Relaxed structures from a DFT study of the threading edge (a-type) dislocation in SiC (P63mc)

They can include metastable forms and reference structures, such as a clean host or a free molecule. Learned potentials proposed many of the starting structures, and made any amorphous part.

A clean dipole's atoms and cell (240 C and 240 Si atoms), relaxed in r2SCAN:
480
Lattice="13.9556 -16.1746 0 16.7539 16.1746 0 0 0 10.0766" pbc="T T T"
Si 7.518 -5.948 0
Si 19.759 -5.739 0
Si 6.133 -3.257 0.005
Si 3.158 -3.127 0.001
Si 13.067 -0.547 0.015
Si 16.075 -0.402 0.006
Si 26.47 -0.416 0
Si 29.574 -0.434 0
Si 23.313 -0.303 0.005
Si 7.082 2.13 0.003
Si 10.646 2.091 0.022
Si 13.81 2.245 0.005
Si 28.396 2.243 0
Si 22.473 2.522 0.002
Si 12.004 4.91 0
Si 24.098 5.041 0
Si 21.118 5.22 0.005
Si 22.689 7.712 0
Si 19.635 7.786 0
Si 18.208 10.413 0
Si 21.252 10.351 0
Si 13.764 13.065 -0.001
Si 16.859 13.069 0
Si 7.948 -0.753 0.072
Si 10.262 -0.828 0.112
Si 19.168 -0.208 0.053
C 14.739 -13.937 1.885
C 10.357 -11.268 1.882
C 13.423 -11.28 1.885
C 16.517 -11.255 1.889
C 12.021 -8.653 1.881
C 8.964 -8.616 1.878
C 15.096 -8.6 1.886
C 18.187 -8.527 1.894
C 21.285 -8.538 1.896
C 10.559 -6.057 1.873
C 7.528 -5.967 1.874
C 13.605 -6 1.88
C 16.662 -5.844 1.891
C 22.9 -5.779 1.891
C 19.779 -5.726 1.9
C 9.097 -3.446 1.854
C 12.057 -3.442 1.872
C 6.162 -3.237 1.888
C 15.017 -3.226 1.889
C 3.172 -3.136 1.887
C 24.625 -3.097 1.894
C 18.117 -3.032 1.895
C 21.415 -2.964 1.874
C 10.547 -0.802 1.919
C 7.843 -0.63 1.934
C 13.202 -0.595 1.889
C 4.96 -0.478 1.876
C 1.949 -0.441 1.884
C 16.12 -0.406 1.894
C 26.518 -0.426 1.889
C 29.599 -0.439 1.887
C 23.433 -0.342 1.882
C 19.061 -0.005 1.904
C 10.439 2.036 1.902
C 7.09 2.143 1.897
C 3.899 2.23 1.888
C 13.685 2.185 1.889
C 28.415 2.238 1.884
C 25.384 2.281 1.88
C 16.716 2.42 1.853
C 22.42 2.396 1.882
C 19.614 2.653 1.852
C 8.83 4.826 1.895
C 5.681 4.901 1.895
C 11.965 4.869 1.897
C 15.049 5.009 1.884
C 24.088 4.99 1.878
C 18.074 5.157 1.874
C 21.114 5.162 1.876
C 10.425 7.613 1.891
C 13.511 7.657 1.889
C 16.577 7.743 1.883
C 22.692 7.682 1.877
C 19.642 7.76 1.882
C 21.267 10.342 1.883
C 12.06 10.354 1.889
C 15.148 10.38 1.887
C 18.22 10.396 1.885
C 13.794 13.052 1.89
C 16.879 13.058 1.888
Si 13.142 -14.843 2.518
Si 11.85 -12.168 2.518
Si 14.932 -12.163 2.517
Si 18.034 -12.161 2.514
Si 10.465 -9.513 2.517
Si 13.542 -9.514 2.517
Si 16.628 -9.466 2.517
Si 19.717 -9.455 2.516
Si 9.018 -6.879 2.516
Si 12.081 -6.905 2.516
Si 5.99 -6.767 2.52
Si 15.149 -6.823 2.517
Si 18.231 -6.7 2.517
Si 21.326 -6.686 2.519
Si 10.574 -4.331 2.508
Si 7.584 -4.238 2.512
Si 13.582 -4.248 2.513
Si 4.625 -4.082 2.522
Si 16.616 -4.039 2.517
Si 22.991 -3.96 2.534
Si 26.149 -4.026 2.52
Si 19.776 -3.855 2.529
Si 9.164 -1.722 2.513
Si 11.925 -1.714 2.51
Si 6.337 -1.469 2.536
Si 3.405 -1.364 2.518
Si 14.75 -1.444 2.511
Si 24.912 -1.321 2.53
Si 28.004 -1.347 2.52
Si 17.817 -1.224 2.524
Si 8.623 1.101 2.493
Si 12.181 1.064 2.489
Si 2.274 1.329 2.516
Si 5.396 1.282 2.511
Si 15.361 1.348 2.502
Si 26.835 1.345 2.521
Si 23.823 1.42 2.527
Si 18.269 1.615 2.483
Si 10.408 3.887 2.502
Si 7.218 3.951 2.509
Si 13.557 4.003 2.504
Si 25.552 4.048 2.518
Si 16.609 4.183 2.505
Si 22.537 4.171 2.525
Si 19.598 4.34 2.516
Si 8.868 6.677 2.514
Si 11.973 6.698 2.518
Si 24.167 6.74 2.518
Si 15.055 6.795 2.515
Si 18.102 6.894 2.517
Si 21.153 6.878 2.521
Si 10.483 9.445 2.519
Si 13.587 9.456 2.518
Si 16.664 9.506 2.518
Si 19.718 9.502 2.52
Si 15.301 12.155 2.519
Si 18.367 12.158 2.52
Si 17.124 14.829 2.519
Si 21.945 -1.296 2.633
Si 20.875 1.583 2.597
C 9.108 -1.829 4.328
C 13.188 -14.849 4.413
C 11.878 -12.174 4.412
C 14.962 -12.168 4.412
C 18.059 -12.168 4.413
C 10.479 -9.519 4.409
C 13.563 -9.519 4.411
C 16.648 -9.471 4.414
C 19.73 -9.464 4.418
C 9.022 -6.891 4.401
C 12.092 -6.915 4.405
C 5.99 -6.781 4.398
C 15.162 -6.829 4.412
C 18.241 -6.704 4.42
C 21.334 -6.701 4.425
C 10.576 -4.361 4.39
C 7.574 -4.273 4.386
C 13.583 -4.265 4.401
C 4.641 -4.095 4.401
C 16.611 -4.042 4.419
C 23.005 -3.996 4.443
C 26.176 -4.034 4.422
C 19.791 -3.847 4.433
C 11.924 -1.776 4.393
C 6.366 -1.498 4.411
C 14.698 -1.467 4.405
C 3.45 -1.376 4.414
C 28.059 -1.355 4.414
C 17.784 -1.251 4.406
C 21.995 -1.316 4.374
C 24.978 -1.323 4.417
C 8.644 1.11 4.426
C 12.212 1.119 4.418
C 2.321 1.325 4.415
C 5.442 1.279 4.42
C 15.311 1.345 4.413
C 26.881 1.337 4.412
C 23.866 1.398 4.406
C 20.902 1.506 4.433
C 18.189 1.637 4.388
C 7.233 3.945 4.416
C 10.415 3.856 4.415
C 13.561 4 4.41
C 25.572 4.038 4.41
C 22.553 4.15 4.401
C 16.6 4.181 4.405
C 19.591 4.328 4.391
C 8.879 6.66 4.422
C 11.98 6.682 4.419
C 24.174 6.73 4.404
C 15.064 6.792 4.412
C 18.111 6.889 4.403
C 21.154 6.866 4.397
C 10.499 9.426 4.425
C 13.605 9.447 4.417
C 16.684 9.501 4.41
C 19.73 9.494 4.403
C 15.333 12.148 4.414
C 18.396 12.149 4.409
C 17.172 14.821 4.413
Si 14.777 -13.944 5.037
Si 10.377 -11.276 5.038
Si 13.447 -11.287 5.037
Si 16.539 -11.263 5.035
Si 12.035 -8.661 5.037
Si 8.971 -8.624 5.038
Si 15.111 -8.606 5.036
Si 21.293 -8.553 5.035
Si 18.199 -8.536 5.034
Si 10.564 -6.075 5.037
Si 7.525 -5.989 5.037
Si 13.608 -6.009 5.038
Si 16.664 -5.851 5.036
Si 22.919 -5.802 5.043
Si 19.787 -5.738 5.034
Si 9.087 -3.513 5.038
Si 12.045 -3.48 5.046
Si 6.18 -3.262 5.033
Si 14.991 -3.234 5.036
Si 3.203 -3.145 5.037
Si 24.656 -3.101 5.038
Si 18.104 -3.042 5.041
Si 7.928 -0.668 5.003
Si 2.002 -0.449 5.041
Si 16.009 -0.389 5.042
Si 23.483 -0.37 5.019
Si 26.579 -0.436 5.037
Si 29.651 -0.447 5.039
Si 10.462 1.996 5.041
Si 7.117 2.138 5.031
Si 3.935 2.222 5.035
Si 13.687 2.199 5.033
Si 28.452 2.23 5.039
Si 25.416 2.268 5.04
Si 16.684 2.425 5.048
Si 22.439 2.372 5.031
Si 19.606 2.611 5.025
Si 8.843 4.807 5.034
Si 5.697 4.891 5.031
Si 11.973 4.85 5.027
Si 15.053 5.007 5.032
Si 24.1 4.982 5.036
Si 18.079 5.146 5.036
Si 21.113 5.138 5.03
Si 10.438 7.599 5.036
Si 13.525 7.649 5.035
Si 16.592 7.737 5.036
Si 22.692 7.667 5.037
Si 19.651 7.751 5.034
Si 12.08 10.346 5.039
Si 21.277 10.332 5.035
Si 15.171 10.373 5.037
Si 18.24 10.39 5.036
Si 13.831 13.046 5.037
Si 16.915 13.052 5.037
Si 21.463 -2.962 5.052
Si 10.463 -1.071 5.111
Si 13.087 -0.588 5.051
Si 5.021 -0.49 5.057
Si 18.922 0.063 5.051
C 14.763 -13.939 6.927
C 10.374 -11.26 6.923
C 13.437 -11.278 6.924
C 16.526 -11.255 6.925
C 8.974 -8.591 6.918
C 12.03 -8.644 6.921
C 15.097 -8.593 6.925
C 21.284 -8.552 6.933
C 18.185 -8.533 6.928
C 7.516 -5.97 6.911
C 10.563 -6.045 6.915
C 13.589 -5.972 6.922
C 16.647 -5.845 6.929
C 22.877 -5.761 6.942
C 19.763 -5.742 6.933
C 9.071 -3.505 6.902
C 11.994 -3.388 6.912
C 6.163 -3.267 6.904
C 14.959 -3.209 6.922
C 3.194 -3.135 6.92
C 18.065 -3.061 6.935
C 24.6 -3.079 6.936
C 8.25 -0.777 6.872
C 9.891 -0.819 6.883
C 12.896 -0.57 6.929
C 5.135 -0.496 6.941
C 2.019 -0.445 6.929
C 15.937 -0.426 6.921
C 26.562 -0.428 6.928
C 29.637 -0.441 6.927
C 18.94 -0.27 6.887
C 23.515 -0.349 6.904
C 7.136 2.128 6.932
C 10.586 2.083 6.94
C 3.928 2.224 6.929
C 13.752 2.233 6.931
C 28.443 2.237 6.925
C 25.425 2.286 6.925
C 16.774 2.381 6.934
C 22.534 2.535 6.889
C 19.655 2.616 6.895
C 8.851 4.8 6.935
C 5.689 4.892 6.926
C 11.996 4.895 6.922
C 15.081 5.017 6.922
C 24.119 5.042 6.916
C 18.096 5.16 6.914
C 21.117 5.198 6.898
C 10.421 7.614 6.935
C 13.522 7.665 6.927
C 22.687 7.698 6.912
C 16.591 7.752 6.921
C 19.643 7.778 6.912
C 21.264 10.346 6.914
C 12.053 10.362 6.934
C 15.155 10.386 6.926
C 18.228 10.406 6.92
C 13.797 13.055 6.928
C 16.895 13.061 6.924
C 21.335 -2.885 6.952
Si 7.704 -2.484 7.545
Si 19.551 -2.037 7.544
Si 22.281 0.829 7.537
Si 21.117 3.501 7.547
Si 13.263 -13.045 7.557
Si 16.365 -13.039 7.556
Si 11.931 -10.397 7.558
Si 15.001 -10.373 7.556
Si 18.11 -10.352 7.555
Si 10.52 -7.771 7.558
Si 7.474 -7.688 7.558
Si 13.562 -7.738 7.558
Si 16.634 -7.652 7.555
Si 19.744 -7.6 7.555
Si 9.053 -5.194 7.56
Si 12.051 -5.138 7.563
Si 6.058 -5.014 7.555
Si 15.071 -5 7.556
Si 18.165 -4.878 7.555
Si 24.48 -4.882 7.555
Si 21.32 -4.783 7.559
Si 10.469 -2.568 7.565
Si 4.766 -2.27 7.556
Si 13.369 -2.349 7.556
Si 16.402 -2.211 7.552
Si 26.248 -2.201 7.555
Si 23.074 -2.095 7.556
Si 6.849 0.346 7.565
Si 11.174 0.339 7.586
Si 0.53 0.465 7.558
Si 3.644 0.45 7.562
Si 14.284 0.468 7.566
Si 25.108 0.519 7.557
Si 28.155 0.469 7.559
Si 17.291 0.616 7.562
Si 20.077 0.944 7.554
Si 8.856 2.932 7.57
Si 5.577 3.087 7.558
Si 12.105 3.093 7.559
Si 15.201 3.236 7.561
Si 26.974 3.153 7.559
Si 24.032 3.308 7.555
Si 18.164 3.424 7.557
Si 7.29 5.767 7.555
Si 10.408 5.767 7.555
Si 25.656 5.85 7.558
Si 13.515 5.865 7.554
Si 16.568 5.99 7.555
Si 19.608 6.047 7.554
Si 22.649 5.98 7.558
Si 8.88 8.563 7.559
Si 11.979 8.551 7.556
Si 15.062 8.607 7.556
Si 18.132 8.649 7.555
Si 21.191 8.604 7.555
Si 13.636 11.272 7.556
Si 16.724 11.291 7.556
Si 19.789 11.273 7.555
Si 15.402 13.961 7.556
Si 18.48 13.957 7.556
C 13.225 -13.037 9.449
C 11.909 -10.389 9.446
C 10.511 -7.759 9.44
C 7.477 -7.671 9.439
C 13.552 -7.731 9.447
C 9.055 -5.158 9.433
C 12.061 -5.123 9.442
C 6.043 -5.005 9.446
C 7.65 -2.464 9.432
C 10.53 -2.526 9.426
C 4.718 -2.258 9.447
C 13.42 -2.326 9.446
C 6.675 0.374 9.439
C 11.39 0.383 9.438
C 3.558 0.462 9.447
C 14.423 0.491 9.446
C 17.452 0.633 9.439
C 20.38 0.94 9.426
C 22 0.85 9.425
C 26.938 3.163 9.446
C 15.237 3.254 9.446
C 24.002 3.312 9.437
C 18.206 3.427 9.425
C 21.129 3.553 9.417
C 25.642 5.855 9.441
C 16.57 5.995 9.444
C 22.652 6.001 9.436
C 19.604 6.064 9.438
C 21.184 8.612 9.444
C 18.118 8.658 9.447
C 19.769 11.281 9.449
C 14.423 -15.702 9.45
C 16.328 -13.03 9.453
C 14.979 -10.366 9.451
C 18.093 -10.343 9.458
C 16.624 -7.642 9.455
C 19.736 -7.591 9.462
C 22.829 -7.602 9.461
C 15.077 -4.985 9.452
C 18.171 -4.865 9.459
C 24.462 -4.872 9.456
C 21.316 -4.781 9.462
C 16.455 -2.195 9.454
C 26.203 -2.195 9.456
C 23.028 -2.095 9.46
C 19.614 -2.026 9.475
C 24.989 0.532 9.453
C 28.086 0.477 9.453
C 8.854 2.894 9.466
C 5.548 3.097 9.46
C 12.134 3.113 9.465
C 7.284 5.769 9.461
C 10.402 5.771 9.459
C 13.514 5.877 9.453
C 11.966 8.558 9.455
C 15.047 8.614 9.45
C 13.611 11.28 9.453
C 16.698 11.298 9.451
C 15.357 13.967 9.453
C 18.435 13.965 9.45
Si 14.716 -13.934 10.074
Si 10.35 -11.254 10.075
Si 13.408 -11.271 10.075
Si 16.499 -11.249 10.075
Si 8.964 -8.586 10.075
Si 12.014 -8.635 10.075
Si 15.082 -8.588 10.074
Si 18.172 -8.527 10.075
Si 21.279 -8.543 10.075
Si 10.556 -6.024 10.075
Si 13.59 -5.966 10.074
Si 16.647 -5.835 10.074
Si 22.873 -5.753 10.07
Si 9.075 -3.438 10.064
Si 12.027 -3.372 10.074
Si 14.995 -3.19 10.075
Si 24.574 -3.066 10.073
Si 18.098 -3.038 10.072
Si 21.338 -2.913 10.056
Si 5.014 -0.486 10.067
Si 1.949 -0.438 10.074
Si 3.88 2.23 10.074
Si 25.372 2.297 10.075
Si 16.84 2.396 10.056
Si 19.734 2.608 10.069
Si 8.847 4.805 10.073
Si 5.67 4.901 10.074
Si 15.091 5.03 10.073
Si 18.113 5.16 10.073
Si 10.414 7.623 10.072
Si 13.515 7.675 10.074
Si 16.584 7.755 10.075
Si 12.037 10.372 10.073
Si 15.135 10.393 10.075

A clean dipole's atoms and cell (240 C and 240 Si atoms), relaxed in r2SCAN:
480
Lattice="13.7986 -16.1811 -0.0089 16.9058 16.1811 0.0154 0 0 10.0766" pbc="T T T"
Si 16.322 -13.053 -0.007
Si 13.273 -12.998 -0.006
Si 14.977 -10.356 -0.004
Si 18.064 -10.397 -0.003
Si 11.949 -10.289 -0.005
Si 8.933 -10.184 -0.005
Si 13.517 -7.684 -0.003
Si 16.558 -7.685 -0.003
Si 5.914 -5.073 -0.001
Si 11.974 -5.065 0
Si 14.966 -4.991 -0.001
Si 4.565 -2.383 0.006
Si 13.27 -2.306 0.005
Si 16.278 -2.269 0.004
Si 19.364 -2.227 0.003
Si 25.972 -2.035 0.005
Si 3.584 0.376 0.002
Si 14.287 0.436 0.004
Si 0.583 0.454 0.005
Si 17.314 0.468 0.011
Si 20.286 0.525 0.029
Si 28.319 0.534 0.032
Si 25.54 0.873 0.017
Si 9.123 2.933 0.023
Si 5.686 3.046 0.008
Si 12.313 3.115 0.009
Si 15.42 3.181 0.008
Si 18.444 3.214 0.008
Si 21.395 3.331 0.007
Si 27.224 3.345 0.012
Si 24.302 3.525 0.016
Si 10.568 5.809 0.013
Si 13.681 5.881 0.011
Si 16.754 5.906 0.009
Si 19.774 5.933 0.008
Si 22.775 6.008 0.01
Si 8.954 8.552 0.007
Si 12.059 8.609 0.01
Si 21.253 8.566 0.011
Si 18.497 13.923 0.014
Si 15.406 13.985 0.014
Si 6.408 0.08 0.062
C 6.675 0.306 1.848
C 23.48 0.792 1.848
C 16.332 -13.068 1.882
C 13.27 -13.017 1.876
C 14.979 -10.376 1.883
C 18.068 -10.406 1.891
C 11.949 -10.317 1.874
C 8.933 -10.214 1.868
C 7.408 -7.679 1.869
C 10.486 -7.699 1.87
C 13.516 -7.706 1.88
C 16.556 -7.699 1.888
C 19.65 -7.694 1.892
C 8.954 -5.175 1.856
C 5.922 -5.088 1.873
C 11.972 -5.093 1.878
C 14.96 -5.009 1.887
C 18.013 -4.986 1.89
C 21.122 -4.907 1.889
C 24.286 -4.787 1.9
C 7.503 -2.578 1.853
C 10.392 -2.558 1.852
C 4.622 -2.346 1.883
C 13.264 -2.323 1.892
C 16.263 -2.282 1.894
C 19.342 -2.239 1.898
C 22.546 -2.108 1.897
C 26.018 -2.085 1.9
C 11.269 0.343 1.871
C 3.621 0.401 1.883
C 14.293 0.429 1.896
C 0.56 0.454 1.89
C 17.34 0.46 1.899
C 20.417 0.522 1.909
C 28.179 0.529 1.909
C 25.121 0.801 1.854
C 9.005 2.884 1.925
C 5.692 3.042 1.901
C 12.27 3.096 1.908
C 15.398 3.169 1.899
C 18.44 3.198 1.892
C 21.391 3.311 1.875
C 27.215 3.306 1.878
C 24.301 3.498 1.876
C 7.416 5.717 1.905
C 10.539 5.773 1.915
C 13.665 5.865 1.907
C 16.747 5.889 1.898
C 19.77 5.916 1.89
C 22.772 5.982 1.883
C 8.954 8.551 1.906
C 12.051 8.597 1.909
C 15.16 8.593 1.901
C 18.228 8.575 1.895
C 21.253 8.55 1.889
C 19.825 11.215 1.895
C 13.656 11.324 1.898
C 16.774 11.263 1.898
C 18.527 13.92 1.902
C 15.437 13.973 1.907
Si 14.723 -13.956 2.512
Si 16.485 -11.286 2.515
Si 13.421 -11.249 2.514
Si 10.404 -11.136 2.516
Si 11.991 -8.576 2.516
Si 15.026 -8.603 2.517
Si 18.098 -8.602 2.517
Si 21.215 -8.605 2.518
Si 8.946 -8.505 2.515
Si 7.424 -5.968 2.515
Si 10.479 -5.983 2.516
Si 13.486 -5.952 2.519
Si 16.505 -5.908 2.518
Si 19.598 -5.869 2.518
Si 22.726 -5.771 2.521
Si 8.956 -3.482 2.503
Si 6.012 -3.366 2.516
Si 11.883 -3.356 2.515
Si 3.068 -3.211 2.523
Si 14.806 -3.227 2.523
Si 17.851 -3.19 2.522
Si 20.999 -3.097 2.523
Si 24.279 -2.92 2.538
Si 7.86 -0.897 2.501
Si 10.07 -0.857 2.493
Si 5.011 -0.598 2.535
Si 2 -0.5 2.526
Si 12.867 -0.546 2.524
Si 15.892 -0.497 2.527
Si 18.965 -0.458 2.532
Si 29.628 -0.444 2.534
Si 22.134 -0.339 2.541
Si 26.459 -0.329 2.549
Si 7.223 2.072 2.515
Si 10.764 2.087 2.528
Si 4.02 2.178 2.521
Si 13.92 2.214 2.525
Si 16.989 2.249 2.526
Si 20.006 2.304 2.527
Si 28.598 2.299 2.53
Si 22.923 2.508 2.517
Si 25.68 2.518 2.526
Si 5.806 4.85 2.524
Si 8.988 4.779 2.531
Si 12.146 4.906 2.527
Si 15.244 4.965 2.528
Si 18.294 4.982 2.528
Si 21.301 5.06 2.528
Si 24.302 5.179 2.531
Si 10.512 7.628 2.532
Si 13.616 7.682 2.53
Si 16.7 7.678 2.529
Si 19.741 7.671 2.529
Si 22.772 7.694 2.53
Si 18.276 10.343 2.53
Si 21.296 10.28 2.533
Si 12.057 10.445 2.53
Si 15.194 10.392 2.529
Si 16.932 13.036 2.534
Si 13.773 13.12 2.533
C 14.774 -13.968 4.407
C 13.438 -11.263 4.407
C 16.503 -11.297 4.41
C 10.419 -11.147 4.401
C 11.995 -8.587 4.401
C 15.027 -8.613 4.409
C 18.1 -8.612 4.416
C 21.215 -8.612 4.425
C 8.943 -8.518 4.395
C 7.422 -5.984 4.392
C 10.477 -6.003 4.394
C 13.473 -5.96 4.403
C 16.491 -5.921 4.414
C 19.587 -5.88 4.423
C 22.727 -5.772 4.427
C 8.954 -3.532 4.369
C 6.047 -3.364 4.378
C 11.845 -3.363 4.387
C 3.112 -3.22 4.4
C 14.765 -3.246 4.411
C 17.812 -3.207 4.42
C 20.97 -3.111 4.428
C 24.283 -2.877 4.436
C 8.142 -0.889 4.385
C 9.771 -0.867 4.386
C 5.17 -0.592 4.402
C 12.732 -0.567 4.423
C 2.096 -0.51 4.412
C 15.802 -0.515 4.421
C 18.86 -0.479 4.416
C 29.734 -0.46 4.415
C 21.939 -0.375 4.406
C 26.653 -0.364 4.409
C 7.274 2.052 4.437
C 10.709 2.089 4.435
C 4.071 2.165 4.42
C 13.87 2.201 4.427
C 16.939 2.234 4.423
C 19.954 2.285 4.418
C 28.649 2.281 4.419
C 22.864 2.488 4.397
C 25.737 2.49 4.402
C 5.82 4.838 4.426
C 8.986 4.778 4.437
C 12.133 4.894 4.43
C 15.225 4.952 4.426
C 18.277 4.968 4.423
C 21.284 5.049 4.416
C 24.302 5.15 4.402
C 10.513 7.62 4.435
C 13.612 7.675 4.43
C 16.697 7.668 4.425
C 19.739 7.665 4.418
C 22.772 7.68 4.41
C 18.29 10.335 4.421
C 21.309 10.276 4.412
C 12.059 10.446 4.435
C 15.205 10.383 4.43
C 16.973 13.025 4.427
C 13.805 13.108 4.437
Si 16.367 -13.08 5.032
Si 13.306 -13.031 5.035
Si 14.989 -10.384 5.033
Si 18.077 -10.416 5.032
Si 11.959 -10.324 5.035
Si 8.929 -10.235 5.034
Si 7.406 -7.689 5.034
Si 10.484 -7.712 5.036
Si 13.51 -7.71 5.035
Si 16.551 -7.708 5.035
Si 19.644 -7.7 5.037
Si 8.953 -5.193 5.04
Si 5.945 -5.085 5.029
Si 11.948 -5.094 5.032
Si 14.938 -5.022 5.037
Si 17.991 -4.996 5.039
Si 21.107 -4.917 5.042
Si 24.286 -4.785 5.039
Si 7.573 -2.564 5.013
Si 10.323 -2.545 5.015
Si 4.685 -2.353 5.024
Si 13.201 -2.342 5.036
Si 16.205 -2.296 5.041
Si 19.287 -2.25 5.042
Si 0.648 0.44 5.04
Si 3.731 0.384 5.042
Si 14.182 0.407 5.048
Si 17.249 0.443 5.046
Si 20.279 0.503 5.042
Si 28.313 0.512 5.044
Si 9.006 2.911 5.034
Si 5.726 3.024 5.04
Si 12.242 3.077 5.045
Si 15.362 3.149 5.047
Si 18.403 3.18 5.049
Si 24.299 3.436 5.03
Si 7.417 5.717 5.048
Si 10.54 5.765 5.044
Si 13.655 5.851 5.046
Si 16.735 5.875 5.047
Si 19.76 5.909 5.048
Si 22.773 5.96 5.048
Si 8.955 8.543 5.048
Si 21.262 8.543 5.048
Si 12.052 8.589 5.046
Si 15.163 8.582 5.048
Si 18.231 8.566 5.048
Si 19.846 11.205 5.047
Si 16.793 11.253 5.049
Si 18.582 13.909 5.049
Si 22.483 -2.107 5.064
Si 26.082 -2.09 5.067
Si 6.892 0.256 5.105
Si 11.043 0.293 5.058
Si 23.148 0.787 5.131
Si 25.448 0.792 5.142
Si 21.357 3.3 5.052
Si 27.246 3.294 5.054
Si 13.672 11.314 5.052
Si 15.49 13.964 5.052
C 16.355 -13.063 6.923
C 13.303 -13.012 6.922
C 14.988 -10.365 6.92
C 18.073 -10.406 6.925
C 11.957 -10.304 6.915
C 8.932 -10.2 6.905
C 7.408 -7.655 6.909
C 10.484 -7.678 6.911
C 13.515 -7.693 6.917
C 16.556 -7.695 6.926
C 19.654 -7.698 6.935
C 5.916 -5.079 6.903
C 8.951 -5.136 6.912
C 11.964 -5.073 6.909
C 14.952 -5.006 6.923
C 18.01 -4.984 6.932
C 21.13 -4.9 6.941
C 24.284 -4.801 6.937
C 7.48 -2.587 6.871
C 10.367 -2.517 6.881
C 4.618 -2.372 6.898
C 13.233 -2.329 6.916
C 16.238 -2.287 6.927
C 19.331 -2.237 6.934
C 22.57 -2.077 6.947
C 25.977 -2.056 6.949
C 6.699 0.149 6.926
C 11.116 0.309 6.943
C 0.652 0.446 6.925
C 3.688 0.389 6.928
C 14.209 0.419 6.937
C 17.242 0.452 6.933
C 20.207 0.508 6.924
C 28.387 0.519 6.924
C 9.066 2.941 6.933
C 5.705 3.03 6.937
C 12.281 3.106 6.943
C 15.381 3.169 6.938
C 18.409 3.199 6.936
C 21.368 3.306 6.932
C 27.24 3.305 6.932
C 24.301 3.487 6.89
C 7.423 5.7 6.948
C 10.554 5.786 6.942
C 13.667 5.869 6.94
C 16.739 5.894 6.937
C 19.762 5.922 6.931
C 22.773 5.993 6.92
C 8.955 8.54 6.946
C 12.055 8.596 6.943
C 15.157 8.599 6.941
C 18.225 8.58 6.934
C 21.253 8.559 6.925
C 19.823 11.213 6.928
C 16.773 11.271 6.939
C 18.541 13.916 6.931
C 15.44 13.98 6.941
C 23.011 0.715 6.976
C 25.593 0.719 6.986
C 13.647 11.338 6.95
Si 13.029 -14.781 7.548
Si 4.467 -4.122 7.542
Si 22.675 -3.903 7.544
Si 25.883 -3.877 7.544
Si 6.167 -1.516 7.516
Si 3.227 -1.38 7.541
Si 20.819 -1.238 7.549
Si 27.74 -1.211 7.548
Si 24.252 -0.891 7.5
Si 5.381 1.238 7.533
Si 2.247 1.344 7.549
Si 14.869 -12.134 7.552
Si 11.864 -12.045 7.553
Si 16.543 -9.485 7.554
Si 19.659 -9.533 7.556
Si 10.467 -9.397 7.554
Si 13.491 -9.446 7.554
Si 5.886 -6.801 7.551
Si 8.952 -6.848 7.555
Si 11.998 -6.812 7.555
Si 15.021 -6.786 7.555
Si 18.087 -6.789 7.556
Si 21.184 -6.734 7.556
Si 7.444 -4.29 7.558
Si 10.44 -4.253 7.561
Si 13.408 -4.109 7.555
Si 16.436 -4.078 7.556
Si 19.516 -4.035 7.553
Si 11.674 -1.454 7.568
Si 14.651 -1.364 7.562
Si 17.692 -1.33 7.558
Si 12.584 1.323 7.581
Si 15.662 1.379 7.567
Si 18.667 1.411 7.565
Si 21.541 1.545 7.575
Si 27.058 1.557 7.573
Si 24.302 1.801 7.558
Si 7.4 3.827 7.577
Si 4.179 3.98 7.561
Si 10.637 3.957 7.584
Si 13.788 4.064 7.569
Si 16.861 4.106 7.567
Si 19.85 4.165 7.568
Si 22.799 4.277 7.562
Si 25.806 4.27 7.563
Si 8.973 6.68 7.568
Si 12.088 6.759 7.569
Si 15.188 6.797 7.567
Si 18.241 6.811 7.567
Si 21.255 6.829 7.567
Si 24.308 6.812 7.568
Si 10.494 9.521 7.564
Si 13.61 9.52 7.567
Si 16.708 9.489 7.567
Si 19.757 9.459 7.566
Si 18.348 12.145 7.563
Si 15.259 12.197 7.562
Si 17.086 14.865 7.564
Si 8.891 -1.859 7.677
Si 9.55 1.242 7.699
C 12.984 -14.76 9.442
C 14.847 -12.124 9.445
C 11.854 -12.027 9.433
C 10.47 -9.384 9.432
C 13.489 -9.438 9.442
C 5.882 -6.797 9.434
C 8.952 -6.839 9.432
C 12.007 -6.806 9.439
C 15.029 -6.774 9.45
C 7.432 -4.273 9.434
C 10.457 -4.241 9.436
C 4.449 -4.122 9.439
C 8.913 -1.711 9.403
C 6.092 -1.555 9.426
C 3.169 -1.374 9.443
C 11.732 -1.424 9.446
C 5.295 1.287 9.431
C 2.19 1.365 9.445
C 27.059 1.609 9.448
C 24.303 1.887 9.373
C 19.868 4.181 9.449
C 22.798 4.307 9.434
C 25.811 4.3 9.435
C 21.254 6.841 9.448
C 24.309 6.821 9.447
C 17.958 -12.194 9.455
C 16.539 -9.477 9.452
C 19.66 -9.529 9.46
C 18.096 -6.781 9.456
C 21.188 -6.723 9.459
C 13.428 -4.092 9.45
C 16.46 -4.064 9.454
C 19.533 -4.025 9.456
C 22.681 -3.901 9.457
C 25.872 -3.862 9.458
C 14.711 -1.346 9.455
C 17.748 -1.317 9.46
C 20.858 -1.236 9.464
C 27.703 -1.207 9.464
C 24.211 -0.985 9.463
C 9.644 1.272 9.453
C 12.665 1.332 9.464
C 15.727 1.4 9.46
C 18.722 1.435 9.46
C 21.572 1.579 9.45
C 7.409 3.813 9.48
C 10.652 3.997 9.492
C 13.814 4.079 9.471
C 16.888 4.124 9.461
C 8.973 6.693 9.474
C 12.097 6.78 9.475
C 15.196 6.811 9.466
C 18.248 6.823 9.458
C 10.494 9.534 9.473
C 13.606 9.536 9.469
C 16.704 9.499 9.462
C 19.751 9.468 9.456
C 15.243 12.207 9.464
C 18.327 12.155 9.46
C 17.033 14.873 9.466
Si 10.484 -7.666 10.072
Si 19.656 -7.686 10.073
Si 7.41 -7.646 10.071
Si 8.953 -5.116 10.064
Si 18.024 -4.97 10.074
Si 21.135 -4.887 10.07
Si 24.281 -4.793 10.076
Si 7.505 -2.54 10.07
Si 10.374 -2.485 10.063
Si 22.572 -2.077 10.074
Si 11.191 0.344 10.062
Si 23.109 0.779 10.06
Si 7.424 5.71 10.081
Si 15.158 8.611 10.085
Si 18.225 8.588 10.086
Si 19.808 11.218 10.087
Si 16.76 11.279 10.085
Si 13.639 11.355 10.081
